Relaxed crystal structures

BaTiO3 (R3m), relaxed in r2SCAN:
{"group": "R3m", "cell": {"a": 5.68, "c": 6.994}, "sites": [["Ba", "3a", 0, 0, 0], ["Ti", "3a", 0, 0, 0.5135], ["O", "9b", 0.1699, 0.3398, 0.3171]]}

BaMoO4 (I41/a), relaxed in r2SCAN:
{"group": "I4_1/a", "origin": 2, "cell": {"a": 5.616, "c": 12.758}, "sites": [["Ba", "4b", 0, 0.25, 0.625], ["Mo", "4a", 0, 0.25, 0.125], ["O", "16f", 0.2324, 0.1294, 0.0475]]}

BaSO4 (I41/amd), relaxed in r2SCAN:
{"group": "I4_1/amd", "origin": 2, "cell": {"a": 5.131, "c": 13.144}, "sites": [["Ba", "4a", 0, 0.75, 0.125], ["S", "4b", 0, 0.25, 0.375], ["O", "16h", 0, 0.0112, 0.3118]]}

CaSO4 (I41/a), relaxed in r2SCAN:
{"group": "I4_1/a", "origin": 2, "cell": {"a": 4.855, "c": 11.601}, "sites": [["Ca", "4b", 0, 0.25, 0.625], ["S", "4a", 0, 0.25, 0.125], ["O", "16f", 0.2303, 0.1429, 0.0542]]}

BaCeO3 (Pnma), relaxed in r2SCAN:
{"group": "Pnma", "cell": {"a": 6.239, "b": 8.799, "c": 6.248}, "sites": [["Ba", "4c", 0.0229, 0.25, 0.9927], ["Ce", "4b", 0, 0, 0.5], ["O", "4c", 0.4826, 0.25, 0.0787], ["O", "8d", 0.2788, 0.0427, 0.7221]]}

Ba3Nb2O8 (R-3m), relaxed in PBEsol:
{"group": "R-3m", "cell": {"a": 6.01, "c": 21.174}, "sites": [["Ba", "3a", 0, 0, 0], ["Ba", "6c", 0, 0, 0.1991], ["Nb", "6c", 0, 0, 0.4057], ["O", "6c", 0, 0, 0.3191], ["O", "18h", 0.8323, 0.1677, 0.4347]]}

BaZnO2 (P3121), relaxed in PBEsol:
{"group": "P3_121", "cell": {"a": 5.843, "c": 6.677}, "sites": [["Ba", "3b", 0.346, 0, "5/6"], ["Zn", "3a", 0.4152, 0, "1/3"], ["O", "6c", 0.4208, 0.2987, 0.2098]]}

Ba2HfO4 (I4/mmm), relaxed in PBEsol:
{"group": "I4/mmm", "cell": {"a": 4.146, "c": 13.338}, "sites": [["Ba", "4e", 0, 0, 0.3526], ["Hf", "2a", 0, 0, 0], ["O", "4c", 0, 0.5, 0], ["O", "4e", 0, 0, 0.1574]]}

BaSO4 (Pnma), relaxed in PBEsol:
{"group": "Pnma", "cell": {"a": 8.844, "b": 5.421, "c": 7.133}, "sites": [["Ba", "4c", 0.185, 0.25, 0.1567], ["S", "4c", 0.0632, 0.25, 0.6906], ["O", "4c", 0.186, 0.25, 0.5482], ["O", "4c", 0.411, 0.25, 0.894], ["O", "8d", 0.081, 0.0266, 0.8128]]}

BaCrO4 (I41/a), relaxed in r2SCAN:
{"group": "I4_1/a", "origin": 2, "cell": {"a": 5.332, "c": 13.213}, "sites": [["Ba", "4b", 0, 0.25, 0.625], ["Cr", "4a", 0, 0.25, 0.125], ["O", "16f", 0.2423, 0.1737, 0.0549]]}

BaCeO3 (Imma), relaxed in r2SCAN:
{"group": "Imma", "cell": {"a": 6.221, "b": 8.777, "c": 6.284}, "sites": [["Ba", "4e", 0, 0.25, 0.9901], ["Ce", "4b", 0, 0, 0.5], ["O", "4e", 0, 0.25, 0.4162], ["O", "8g", 0.25, 0.9528, 0.25]]}
